Relaxed structures from a DFT study of interstitial H near the interface of Si3N4 on the polar faces of GaN

They can include metastable forms and reference structures, such as a clean host or a free molecule. Learned potentials proposed many of the starting structures, and made any amorphous part.

A periodic cell (Ga75H22N146Si50, charge -1), relaxed in HSE06:
293
Lattice="11.4786 0 0 -0.4415 11.4701 0 -0.2932 -0.2245 23.9293" pbc="T T T"
H 7.326 10.268 0.026
N 10.166 1.224 0.418
N 0.039 6.649 0.512
N 9.181 4.4 0.659
N 1.713 0.404 0.788
N 6.965 1.95 0.75
N 3.828 2.709 0.838
N 0.759 3.562 0.813
N 6.141 4.971 0.771
N 2.18 8.845 0.837
N 10.543 9.641 0.802
N 4.309 11.075 0.771
N 3.06 5.758 0.894
N 8.315 7.342 0.942
N 5.278 8.065 0.911
N 7.439 10.393 1.019
Ga 8.711 2.488 1.223
Ga 0.429 1.655 1.321
Ga 6.539 0.261 1.434
Ga 3.377 0.889 1.449
Ga 5.686 3.158 1.409
Ga 10.953 4.887 1.383
Ga 4.757 6.245 1.435
Ga 1.788 7.02 1.37
Ga 10.142 7.845 1.363
Ga 0.855 10.176 1.391
Ga 9.247 10.985 1.358
Ga 2.562 4.07 1.495
Ga 7.864 5.54 1.49
Ga 3.928 9.327 1.498
Ga 7.014 8.605 1.578
N 8.726 2.48 3.189
N 0.416 1.678 3.26
N 10.985 4.917 3.263
N 10.108 7.874 3.322
N 9.235 10.975 3.325
N 6.537 0.18 3.391
N 3.491 0.936 3.399
N 5.637 3.256 3.368
N 2.526 3.985 3.432
N 7.906 5.519 3.405
N 4.822 6.302 3.401
N 1.711 7.095 3.355
N 3.923 9.357 3.417
N 0.83 10.109 3.363
N 7.017 8.607 3.478
Ga 7.002 1.988 3.939
Ga 1.699 0.437 3.974
Ga 10.124 1.346 4.007
Ga 3.878 2.736 4.027
Ga 0.691 3.476 4.025
Ga 9.305 4.185 4.014
Ga 6.127 5.017 4.025
Ga 3.017 5.783 3.985
Ga -0.044 6.622 4.001
Ga 8.365 7.312 4.024
Ga 2.135 8.856 4.024
Ga 10.532 9.673 3.982
Ga 7.479 10.436 4.009
Ga 5.24 8.073 4.062
Ga 4.356 11.151 4.053
H 10.534 3.041 4.655
N 7.02 1.987 5.924
N 10.536 9.64 5.947
N 1.694 0.458 5.958
N 10.093 1.187 6.004
N 3.918 2.74 5.984
N 0.863 3.522 6.016
N 9.18 4.315 6
N 6.111 5.036 5.973
N 3.03 5.81 5.956
N -0.062 6.577 5.96
N 8.343 7.353 5.971
N 5.231 8.097 5.999
N 2.136 8.874 5.977
N 7.455 10.412 5.966
N 4.35 11.159 6.002
Ga 6.569 0.214 6.594
Ga 3.45 0.967 6.616
Ga 0.381 1.74 6.622
Ga 8.781 2.5 6.584
Ga 5.688 3.241 6.587
Ga 2.604 4.027 6.616
Ga 10.982 4.775 6.59
Ga 7.87 5.57 6.586
Ga 4.784 6.302 6.599
Ga 1.712 7.08 6.59
Ga 10.11 7.869 6.598
Ga 7.007 8.63 6.576
Ga 3.899 9.372 6.611
Ga 0.813 10.154 6.616
Ga 9.219 10.897 6.622
N 5.675 3.238 8.548
N 7.872 5.577 8.53
N 1.719 7.089 8.54
N 6.998 8.631 8.528
N 6.552 0.197 8.564
N 3.451 0.967 8.58
N 0.396 1.726 8.609
N 8.762 2.497 8.55
N 2.595 4.023 8.582
N 10.996 4.793 8.557
N 4.79 6.292 8.554
N 10.112 7.902 8.557
N 3.896 9.358 8.556
N 0.821 10.15 8.595
N 9.216 10.9 8.591
Ga 9.205 4.305 9.122
Ga -0.051 6.6 9.139
Ga 8.336 7.361 9.127
Ga 5.238 8.083 9.14
Ga 10.091 1.227 9.189
Ga 7 1.981 9.187
Ga 3.907 2.75 9.218
Ga 0.842 3.516 9.233
Ga 6.126 5.019 9.162
Ga 3.018 5.805 9.203
Ga 2.136 8.86 9.216
Ga 7.444 10.399 9.191
Ga 4.324 11.143 9.172
Ga 1.711 0.444 9.28
Ga 10.551 9.675 9.282
N 8.347 7.382 11.045
N 10.067 1.244 11.137
N 9.2 4.342 11.056
N 6.141 4.984 11.117
N -0.058 6.638 11.064
N 5.249 8.046 11.082
N 4.284 11.091 11.115
N 6.995 1.962 11.161
N 3.901 2.756 11.178
N 0.833 3.531 11.241
N 3.007 5.808 11.153
N 2.147 8.834 11.18
N 7.43 10.395 11.166
N 1.724 0.428 11.269
N 10.559 9.742 11.324
Ga 10.963 4.867 11.646
Ga 6.479 0.159 11.717
Ga 8.778 2.565 11.694
Ga 7.874 5.623 11.711
Ga 4.8 6.251 11.709
Ga 10.093 7.898 11.734
Ga 6.999 8.588 11.707
Ga 3.933 9.28 11.743
Ga 0.356 1.715 11.843
Ga 5.67 3.217 11.776
Ga 1.675 7.054 11.817
Ga 3.497 0.963 11.86
Ga 2.607 4.054 11.918
Ga 9.132 11.002 11.855
Ga 0.931 10.107 12.003
H 3.769 1.118 13.449
H 0.213 1.524 13.389
N 8.945 2.95 13.549
N 6.106 0.007 13.552
N 10.797 5.197 13.585
N 8.085 5.771 13.631
N 5.015 6.092 13.607
N 9.992 7.814 13.633
N 6.98 8.273 13.598
N 1.395 7.131 13.742
N 4.056 8.671 13.743
N 2.948 4.276 13.8
N 9.022 0.001 13.942
N 5.575 3.128 13.876
H -0.016 4.535 14.005
N 1.568 9.814 13.961
H 6.544 3.38 14.097
Si 9.156 4.57 14.074
Si 8.397 7.41 14.149
H 4.264 9.605 14.124
Si 5.492 7.601 14.194
Si -0.223 6.833 14.263
Si 4.55 4.641 14.359
H 0.454 2.655 14.458
Si 2.381 8.336 14.481
H 9.32 10.977 14.488
Si 5.599 1.333 14.578
Si 6.958 11.183 14.623
Si 8.837 1.716 14.711
N 0.555 3.396 15.155
N 7.256 1.376 15.284
Si 2.176 3.91 15.269
Si 0.898 10.596 15.254
N 1.524 0.802 15.508
N 9.207 4.323 15.741
N 10.676 10.647 15.675
N 3.365 2.739 15.845
N 4.656 0.464 15.902
N 10.103 1.836 15.905
N 5.69 7.645 15.905
N 8.464 7.853 15.856
N 6.586 10.174 15.926
N -0.395 6.782 16.011
N 4.698 4.829 16.09
Si 10.615 3.458 16.168
N 2.803 8.039 16.17
Si -0.097 0.804 16.279
Si 3.022 1.177 16.278
H 9.051 5.111 16.353
N 1.945 5.253 16.401
Si 7.034 8.586 16.435
Si 9.802 7.58 16.895
Si 4.375 7.927 16.899
N 1.288 10.026 16.893
Si 5.271 10.866 16.916
Si 4.528 3.338 16.981
H 6.406 2.046 17.06
Si 3.439 5.392 17.203
Si 0.487 5.749 17.151
Si -0.364 10.198 17.296
N 4.243 9.576 17.518
N 11.066 4.213 17.607
Si 2.51 9.162 17.595
N 5.681 2.351 17.713
H 6.811 6.051 17.838
N 2.59 1.355 17.922
N 10.3 8.913 17.93
N -0.144 0.314 17.998
N 9.399 6.43 18.087
N 4.06 6.697 18.097
N 7.08 8.769 18.148
N 6.839 0.121 18.171
N 3.494 4.001 18.2
H 2.052 0.612 18.339
N 0.6 6.748 18.579
H 8.727 2.145 18.695
Si 7.928 5.992 18.795
Si 2.676 2.726 18.939
Si 7.363 10.362 18.873
Si 10.059 3.891 19.045
N 9.65 2.209 19.108
Si 5.892 1.278 19.15
N 8.352 4.426 19.334
N 2.109 8.844 19.325
Si 10.364 0.686 19.416
Si 10.566 6.515 19.374
N 8.974 10.675 19.486
Si 10.103 9.299 19.631
Si 6.5 8.125 19.714
Si 4.275 6.274 19.819
N 4.974 -0.069 19.946
Si 1.601 7.264 19.928
N 1.302 3.03 19.958
N 3.824 2.286 20.113
N 10.931 4.978 20.065
N 5.421 4.9 20.169
N 7.495 6.859 20.242
N 2.562 5.86 20.259
N 9.889 7.777 20.31
N 4.893 7.923 20.262
N 6.636 9.753 20.308
N 6.397 2.48 20.357
Si 7.106 4.048 20.434
N 2.139 0.319 20.493
Si 1.124 4.657 20.606
N -0.028 9.891 20.573
Si 1.718 10.063 20.567
Si 3.771 0.726 20.8
Si 4.896 3.361 20.761
Si 4.779 9.74 20.795
Si 1.13 1.599 21.046
N 10.991 0.93 21.126
H -0.384 10.704 21.089
N 0.693 7.362 21.527
Si 8.688 7.373 21.467
H 0.151 8.223 21.482
N 3.137 9.887 21.656
Si 7.254 10.095 21.909
N 8.362 0.28 22.134
N 7.36 4.302 22.165
N 0.77 4.832 22.308
N 9.543 6.025 22.345
N 8.193 8.745 22.31
N 4.518 3.626 22.415
N 5.525 10.145 22.388
H 7.564 0.819 22.486
N 4.069 0.933 22.471
Si 9.805 1.251 22.503
N 1.677 2.305 22.521
N 10.122 3.03 22.501
H 5.486 6.103 22.568
Si -0.168 6.24 22.636
Si 8.968 4.392 22.828
Si 0.378 3.352 23.03
Si 5.79 4.709 22.954
Si 4.051 10.824 22.956
Si 3.423 2.4 23.05
H 1.942 8.626 23.747
H 10.173 9.411 23.713
H 5.027 7.888 23.823
H 7.968 7.253 23.862

A periodic cell (Ga150H43N292Si100, charge +1), relaxed in HSE06:
585
Lattice="11.0371 11.4701 0 -11.9201 11.4701 0 -0.2932 -0.2245 23.9293" pbc="T T T"
H -4.229 10.306 0.021
H 7.238 10.297 0.019
N -1.759 12.708 0.444
N 9.707 12.687 0.414
N 0.028 6.666 0.512
N -0.412 18.1 0.538
N -2.324 4.41 0.653
N -2.736 15.878 0.682
N 3.075 5.825 0.84
N 2.168 8.873 0.833
N -0.94 9.655 0.785
N -7.17 11.088 0.774
N 4.305 11.095 0.773
N -10.204 11.865 0.817
N -4.92 13.436 0.817
N 6.551 13.438 0.815
N -8.067 14.179 0.82
N 3.398 14.187 0.832
N 0.321 15.039 0.831
N -5.788 16.456 0.76
N 5.683 16.455 0.751
N 1.732 20.317 0.836
N -1.38 21.104 0.79
N 0.756 3.579 0.869
N -3.174 7.365 0.923
N -6.212 8.08 0.897
N 5.272 8.094 0.898
N 1.246 11.911 0.859
N 2.614 17.244 0.881
N -3.614 18.831 0.928
N -4.059 10.406 1.009
N 7.414 10.405 1.006
Ga 0.394 1.594 1.25
Ga 8.292 13.971 1.239
Ga -0.591 4.962 1.309
Ga -1.355 7.872 1.347
Ga -2.249 10.986 1.319
Ga 9.223 10.957 1.316
Ga -3.174 13.974 1.251
Ga 2.667 4.123 1.372
Ga -3.651 5.573 1.445
Ga 4.773 6.283 1.412
Ga 1.782 7.051 1.352
Ga 0.841 10.195 1.394
Ga -5.387 11.742 1.448
Ga 6.085 11.743 1.446
Ga -8.533 12.366 1.444
Ga -0.038 13.158 1.359
Ga -6.213 14.647 1.407
Ga 5.246 14.648 1.402
Ga -0.968 16.346 1.413
Ga 4.308 17.734 1.413
Ga 1.338 18.493 1.366
Ga -1.784 19.305 1.351
Ga 0.407 21.629 1.392
Ga -7.558 9.337 1.493
Ga 3.92 9.349 1.493
Ga 2.936 12.378 1.451
Ga 2.14 15.552 1.464
Ga -4.07 17.034 1.455
Ga -4.482 8.621 1.561
Ga 7.005 8.618 1.563
N -0.556 4.878 3.248
N 0.342 1.706 3.268
N -2.673 2.508 3.262
Ga 0.762 3.527 3.292
N 1.692 7.089 3.341
N -1.373 7.853 3.308
N -2.261 10.943 3.299
N 9.22 10.94 3.298
N -0.088 13.215 3.338
N -3.125 13.979 3.271
N -0.954 16.304 3.335
N -1.814 19.318 3.313
N 2.572 4.011 3.356
N -3.606 5.554 3.368
N 4.808 6.315 3.384
N -7.57 9.368 3.412
N 3.91 9.366 3.412
N 0.814 10.124 3.365
N -5.391 11.669 3.402
N 6.093 11.667 3.4
N -8.451 12.423 3.398
N 3.036 12.42 3.403
N -6.278 14.735 3.369
N 5.214 14.734 3.365
N 2.128 15.471 3.407
N -4.048 17.021 3.377
N 4.374 17.79 3.384
N 1.248 18.562 3.353
N 0.373 21.598 3.365
N -4.477 8.616 3.464
N 7.003 8.613 3.466
Ga -2.284 4.27 3.97
Ga 3.019 5.815 3.985
Ga -0.05 6.619 4.007
Ga -3.13 7.339 4.015
Ga 2.123 8.868 4.021
Ga -0.95 9.656 3.979
Ga -4.023 10.431 4.01
Ga 7.453 10.427 4.01
Ga -10.231 11.917 3.989
Ga 1.242 11.927 3.985
Ga -1.829 12.712 3.994
Ga 9.641 12.706 3.992
Ga -4.908 13.468 3.956
Ga 6.567 13.467 3.952
Ga -8.024 14.201 4.028
Ga 3.46 14.206 4.027
Ga 0.361 14.982 3.998
Ga -2.708 15.74 3.982
Ga -5.817 16.502 4.022
Ga 5.657 16.503 4.018
Ga 2.582 17.276 3.979
Ga -0.494 18.07 4.018
Ga -3.568 18.804 4.019
Ga 1.682 20.329 4.024
Ga -1.391 21.114 3.979
Ga -6.25 8.085 4.059
Ga 5.229 8.086 4.059
Ga -7.134 11.158 4.058
Ga 4.344 11.161 4.057
H 1.006 3.368 5.22
N -2.249 4.273 5.92
N 3.025 5.796 5.949
N -0.948 9.645 5.936
N -4.91 13.455 5.928
N 6.575 13.458 5.926
N -2.704 15.744 5.933
N 2.584 17.274 5.944
N -1.389 21.117 5.938
N -1.372 1.223 5.956
N -5.358 5.031 5.958
N -0.061 6.573 5.95
N -3.131 7.341 5.955
N -6.249 8.095 5.991
N 5.229 8.096 5.991
N -9.345 8.873 5.97
N 2.132 8.869 5.969
N -4.023 10.413 5.96
N 7.456 10.414 5.959
N -7.138 11.162 6
N 4.346 11.158 5.999
N -10.233 11.928 5.961
N 1.249 11.926 5.958
N -1.825 12.692 5.956
N -8.018 14.216 5.979
N 3.465 14.212 5.976
N 0.37 14.98 5.953
N -5.804 16.502 5.962
N -0.506 18.052 5.963
N -3.576 18.813 5.959
N 0.845 3.488 6.206
Ga -2.711 2.49 6.589
Ga -0.522 4.815 6.622
Ga -3.594 5.553 6.564
Ga 4.795 6.306 6.604
Ga 1.717 7.084 6.601
Ga -1.375 7.88 6.602
Ga -4.473 8.624 6.579
Ga 7.007 8.624 6.58
Ga -7.581 9.369 6.616
Ga 3.896 9.372 6.615
Ga -10.665 10.139 6.625
Ga 0.811 10.151 6.62
Ga -2.262 10.911 6.613
Ga 9.213 10.903 6.615
Ga -5.358 11.678 6.602
Ga 6.12 11.679 6.601
Ga -8.471 12.434 6.634
Ga 3.006 12.435 6.622
Ga -0.059 13.201 6.623
Ga -3.153 13.962 6.586
Ga -6.234 14.711 6.595
Ga 5.235 14.712 6.591
Ga 2.138 15.492 6.599
Ga -0.938 16.257 6.593
Ga -4.032 17.022 6.567
Ga 4.344 17.768 6.6
Ga 1.274 18.55 6.595
Ga -1.815 19.344 6.605
Ga 0.37 1.658 6.709
Ga 2.659 4.043 6.695
N -2.713 2.494 8.539
N -3.592 5.56 8.499
N -6.687 6.286 8.545
N 4.791 6.288 8.549
N 1.72 7.082 8.539
N -1.365 7.899 8.549
N -4.478 8.624 8.521
N 6.999 8.626 8.522
N -3.159 13.965 8.538
N -6.25 14.704 8.546
N 5.23 14.705 8.54
N -0.927 16.259 8.543
N -4.039 17.033 8.503
N 1.278 18.555 8.535
N 0.389 1.71 8.648
N 2.599 4.022 8.618
N -0.484 4.789 8.559
N -7.584 9.354 8.553
N 3.894 9.354 8.552
N -10.659 10.145 8.594
N 0.818 10.145 8.589
N -2.262 10.906 8.571
N 9.216 10.907 8.574
N -5.37 11.663 8.562
N 6.11 11.664 8.56
N -8.474 12.436 8.586
N 3.007 12.434 8.575
N -0.051 13.196 8.594
N 2.139 15.487 8.555
N -1.809 19.373 8.553
Ga -2.274 4.297 9.143
Ga -3.141 7.351 9.124
Ga -6.241 8.078 9.143
Ga 5.238 8.082 9.146
Ga -2.712 15.768 9.131
Ga -0.493 18.068 9.141
Ga -3.584 18.822 9.125
Ga -1.402 1.219 9.222
Ga -5.348 5.014 9.158
Ga 3.024 5.812 9.23
Ga -0.051 6.602 9.154
Ga -9.341 8.852 9.225
Ga 2.135 8.86 9.225
Ga -4.033 10.394 9.192
Ga 7.444 10.395 9.194
Ga -7.155 11.136 9.184
Ga 4.321 11.14 9.178
Ga -1.831 12.696 9.195
Ga -4.922 13.446 9.193
Ga 6.552 13.448 9.191
Ga 3.458 14.219 9.215
Ga 0.395 14.983 9.24
Ga -5.789 16.485 9.164
Ga 2.575 17.267 9.2
Ga 0.84 3.51 9.268
Ga -0.93 9.678 9.286
Ga -10.203 11.897 9.313
Ga 1.267 11.911 9.28
Ga -8.005 14.209 9.25
Ga -1.372 21.145 9.291
N -3.132 7.372 11.037
N -3.575 18.844 11.038
N -2.277 4.335 11.061
N -5.333 4.979 11.108
N -0.057 6.631 11.068
N -6.23 8.04 11.078
N 5.248 8.041 11.081
N -7.196 11.086 11.119
N 4.282 11.087 11.113
N -1.854 12.709 11.133
N -2.718 15.806 11.053
N -5.776 16.449 11.113
N 2.567 17.269 11.145
N -0.499 18.101 11.059
N -1.418 1.238 11.154
N 3.01 5.805 11.166
N -9.331 8.828 11.181
N 2.147 8.829 11.18
N -4.047 10.39 11.16
N 7.431 10.39 11.163
N -4.924 13.428 11.159
N 6.553 13.429 11.156
N -8.016 14.218 11.195
N 3.457 14.224 11.169
N 0.39 14.996 11.234
N 0.832 3.525 11.253
N -0.923 9.738 11.317
N -10.197 11.89 11.282
N 1.278 11.893 11.258
N -1.365 21.209 11.322
Ga -2.708 2.561 11.71
Ga -0.517 4.865 11.666
Ga -3.606 5.619 11.722
Ga -6.678 6.245 11.708
Ga 4.805 6.247 11.719
Ga -1.387 7.894 11.738
Ga -4.478 8.581 11.707
Ga 7 8.581 11.709
Ga -5.44 11.623 11.722
Ga 6.036 11.624 11.72
Ga -3.142 14.031 11.7
Ga -0.957 16.333 11.654
Ga -4.044 17.089 11.718
Ga -1.828 19.361 11.735
Ga 1.676 7.053 11.829
Ga -7.545 9.273 11.752
Ga 3.933 9.276 11.752
Ga -0.085 13.179 11.844
Ga -6.244 14.683 11.791
Ga 5.225 14.683 11.776
Ga 1.235 18.516 11.819
Ga 0.354 1.706 11.861
Ga 2.611 4.05 11.937
Ga -2.349 10.999 11.866
Ga 9.127 10.994 11.879
Ga -8.423 12.423 11.882
Ga 3.05 12.429 11.859
Ga 2.166 15.519 11.922
Ga -10.548 10.095 12.018
Ga 0.931 10.103 12.008
H 0.21 1.513 13.403
H 3.299 12.578 13.443
H -0.226 12.985 13.387
H -8.169 12.576 13.464
N -2.534 2.947 13.558
N -0.682 5.193 13.595
N -3.393 5.767 13.635
N -6.46 6.086 13.602
N 5.021 6.086 13.612
N -1.486 7.81 13.632
N -4.497 8.268 13.595
N 6.981 8.269 13.598
N -5.81 11.478 13.555
N 5.667 11.478 13.553
N -2.972 14.416 13.551
N -1.122 16.663 13.587
N -3.833 17.237 13.632
N -1.927 19.279 13.631
N 1.396 7.128 13.747
N -7.421 8.667 13.743
N 4.057 8.668 13.744
N 0.955 18.596 13.74
N 2.953 4.273 13.81
N 2.508 15.742 13.799
N -2.893 11.465 13.939
N 8.585 11.463 13.944
N -6.34 14.594 13.882
N 5.135 14.592 13.872
H -0.015 4.532 14.019
N -9.911 9.808 13.962
N 1.566 9.81 13.959
H -0.456 16 14.01
Si -2.324 4.567 14.086
H -7.213 9.599 14.128
H 4.265 9.601 14.129
H -5.371 14.847 14.107
H 6.104 14.846 14.092
Si -2.763 16.037 14.079
Si -3.08 7.408 14.153
Si -5.984 7.595 14.194
Si 5.495 7.598 14.199
Si -3.521 18.877 14.152
Si -0.222 6.831 14.269
Si -0.663 18.299 14.265
Si -7.365 16.108 14.37
Si 4.11 16.106 14.36
H 0.457 2.652 14.469
Si 2.381 8.334 14.485
H -2.154 10.972 14.489
H 9.323 10.969 14.496
H 0.014 14.121 14.464
Si 1.94 19.8 14.483
Si -4.515 11.177 14.625
Si 6.96 11.176 14.625
Si -6.31 12.801 14.59
Si 5.167 12.802 14.587
Si -3.078 13.183 14.716
Si 8.399 13.182 14.72
N 0.558 3.394 15.163
N 0.115 14.864 15.157
Si 2.179 3.905 15.279
Si -10.577 10.593 15.257
Si 0.898 10.593 15.254
N -4.656 12.84 15.291
N 6.82 12.839 15.291
Si 1.736 15.376 15.271
N -10.391 12.269 15.512
N 1.083 12.27 15.508
N -0.803 10.643 15.677
N -2.712 15.789 15.745
N -1.241 22.114 15.677
N -2.27 4.32 15.751
N 2.926 14.207 15.846
N -1.372 1.832 15.911
N -5.786 7.64 15.905
N 5.692 7.641 15.909
N -3.012 7.85 15.858
N -4.89 10.168 15.926
N 6.587 10.168 15.927
N -7.258 11.932 15.908
N 4.218 11.932 15.903
N -1.814 13.303 15.909
N -8.551 14.207 15.855
N -3.454 19.32 15.858
N -0.392 6.78 16.016
N -0.834 18.249 16.014
N -7.217 16.296 16.1
N 4.259 16.296 16.09
Si -0.861 3.455 16.176
N -8.673 8.037 16.171
N 2.804 8.037 16.173
Si -1.302 14.926 16.172
Si -0.092 0.8 16.281
Si -0.536 12.271 16.282
Si -8.894 12.644 16.285
Si 2.582 12.645 16.278
H -2.428 5.106 16.365
N 1.949 5.249 16.409
Si -4.443 8.582 16.436
Si 7.036 8.581 16.438
H -2.874 16.575 16.358
N 1.506 16.72 16.402
Si -1.674 7.578 16.898
Si -7.102 7.923 16.899
Si 4.376 7.924 16.903
N -10.188 10.023 16.896
N 1.289 10.023 16.893
Si -6.205 10.859 16.918
Si 5.271 10.861 16.916
Si -2.116 19.046 16.897
Si -7.387 14.805 16.991
Si 4.088 14.805 16.983
H -5.51 13.513 17.065
H 5.968 13.514 17.064
Si 3.443 5.388 17.21
Si 0.492 5.746 17.155
Si 3 16.859 17.203
Si 0.049 17.216 17.154
Si -0.362 10.193 17.296
Si -0.803 21.662 17.296
N -7.231 9.571 17.523
N 4.246 9.573 17.524
N -0.408 4.21 17.617
Si -8.966 9.158 17.597
Si 2.512 9.162 17.596
N -0.852 15.68 17.614
N -6.233 13.816 17.722
N 5.242 13.817 17.717
H -4.668 6.047 17.838
H -5.112 17.518 17.847
N -1.175 8.909 17.936
N -9.329 12.822 17.932
N 2.146 12.822 17.923
N -1.617 20.379 17.934
N -0.14 0.309 18.001
N -0.584 11.779 18.003
N -2.077 6.427 18.09
N 4.059 6.695 18.105
N -2.521 17.898 18.091
N 3.619 18.164 18.099
N 3.499 3.998 18.212
N -4.395 8.763 18.15
N 7.083 8.763 18.152
N -5.071 11.584 18.172
N 6.401 11.585 18.172
N 3.054 15.469 18.203
H -9.88 12.082 18.338
H 1.598 12.082 18.333
N 0.603 6.743 18.586
N 0.161 18.214 18.587
H -3.169 13.609 18.657
H 8.299 13.613 18.677
Si -3.549 5.99 18.793
Si -3.991 17.459 18.8
Si -4.108 10.355 18.875
Si 7.365 10.356 18.874
Si -9.247 14.194 18.944
Si 2.23 14.195 18.936
N -1.827 2.206 19.12
Si -1.416 3.888 19.05
Si -6.01 12.739 19.149
Si 5.456 12.741 19.148
N -2.268 13.675 19.119
Si -1.857 15.357 19.05
N -3.122 4.424 19.336
N -9.369 8.843 19.332
N 2.111 8.844 19.33
N -3.563 15.894 19.34
Si -1.114 0.679 19.409
Si -0.911 6.512 19.374
Si -1.553 12.152 19.417
Si -1.353 17.98 19.375
N -2.5 10.669 19.497
N 8.976 10.669 19.492
Si -1.369 9.295 19.634
Si -1.813 20.763 19.632
Si -4.979 8.121 19.711
Si 6.501 8.12 19.715
Si 4.277 6.274 19.824
Si 3.831 17.744 19.818
Si 1.606 7.263 19.927
N -6.94 11.399 19.949
Si 1.161 18.732 19.934
N 1.3 3.027 19.975
N 4.535 11.396 19.952
N 0.861 14.498 19.967
N -0.547 4.977 20.08
N -8.114 13.761 20.135
N 3.374 13.755 20.116
N -0.989 16.445 20.077
N -3.984 6.855 20.244
N -6.492 16.371 20.179
N 4.982 16.369 20.172
N 2.562 5.856 20.272
N -1.585 7.772 20.316
N -6.584 7.921 20.265
N 4.895 7.92 20.27
N -4.838 9.748 20.313
N 6.637 9.749 20.312
N 2.122 17.328 20.269
N -4.422 18.327 20.25
N -2.025 19.242 20.316
Si -4.378 4.043 20.421
N -5.524 13.946 20.362
N 5.953 13.945 20.358
Si -4.808 15.511 20.436
N -9.783 11.786 20.51
N 1.697 11.786 20.503
Si 1.128 4.657 20.612
N -0.026 9.885 20.587
Si -9.762 10.058 20.572
Si 1.719 10.061 20.572
Si 0.685 16.126 20.61
N -0.469 21.357 20.581
Si -6.695 9.734 20.794
Si 4.781 9.735 20.797
Si -8.146 12.193 20.795
Si 3.331 12.196 20.796
Si -7.023 14.831 20.751
Si 4.451 14.828 20.751
N -0.491 0.933 21.133
Si 1.129 1.599 21.054
H -0.383 10.698 21.101
N -0.929 12.403 21.136
Si 0.69 13.069 21.05
H -0.827 22.166 21.1
Si -2.794 7.372 21.46
N 0.695 7.362 21.536
H 0.154 8.225 21.485
Si -3.229 18.843 21.467
N 0.253 18.831 21.547
H -0.294 19.689 21.495
N -8.337 9.884 21.663
N 3.14 9.884 21.667
Si -4.216 10.087 21.91
Si 7.259 10.088 21.907
N 7.917 11.753 22.128
N -4.126 4.299 22.157
N -3.548 11.743 22.153
N -4.556 15.768 22.174
N 0.769 4.83 22.33
N -1.94 6.022 22.349
N -3.283 8.735 22.323
N 8.201 8.744 22.322
N 0.332 16.298 22.32
N -5.947 10.141 22.396
N 5.53 10.144 22.398
H 7.109 12.303 22.435
N -7.4 15.1 22.412
N 4.071 15.1 22.408
N -2.376 17.496 22.361
Si -1.682 1.252 22.474
N -1.357 3.03 22.528
H -4.352 12.288 22.481
N -7.843 12.398 22.471
N 3.632 12.406 22.471
Si -2.112 12.726 22.5
N 1.233 13.769 22.536
N -1.799 14.501 22.523
N 1.665 2.298 22.552
H -5.995 6.119 22.554
H 5.489 6.117 22.563
Si -0.175 6.242 22.615
Si -0.61 17.702 22.638
Si -2.525 4.396 22.807
Si -2.949 15.865 22.835
Si -7.424 10.818 22.95
Si -6.13 16.19 22.934
Si 5.335 16.19 22.927
Si 0.371 3.353 23.045
Si 4.053 10.826 22.95
Si -8.482 13.865 23.026
Si 2.982 13.872 23.04
Si -0.063 14.821 23.038
H 1.932 8.655 23.743
H -1.301 9.415 23.696
H 1.492 20.096 23.745
H -1.742 20.861 23.701
H -3.52 7.309 23.844
H -6.465 7.911 23.809
H 5.019 7.924 23.81
H -3.956 18.765 23.848
